Relaxed surfaces of CSc2F2 (P-3m1)

Miller indices refer to the conventional cell with roughly a = 3.3 Å, c = 6.8 Å. A slab's termination, or an adsorbate's site, needn't be the most stable one. Unless it was free, the lattice is the bulk crystal's, which may come from another functional.

A (0001) slab (2 C, 4 F and 4 Sc atoms), relaxed in r2SCAN+rVV10:
10
Lattice="3.302 0 0 -1.651 2.8596 0 0 0 26.0123" pbc="T T F"
F 0 1.906 7.414
Sc 1.651 0.953 8.528
C 0 0 9.785
Sc 0 1.906 11.043
F 1.651 0.953 12.124
F 0 1.906 13.888
Sc 1.651 0.953 14.969
C 0 0 16.227
Sc 0 1.906 17.484
F 1.651 0.953 18.598
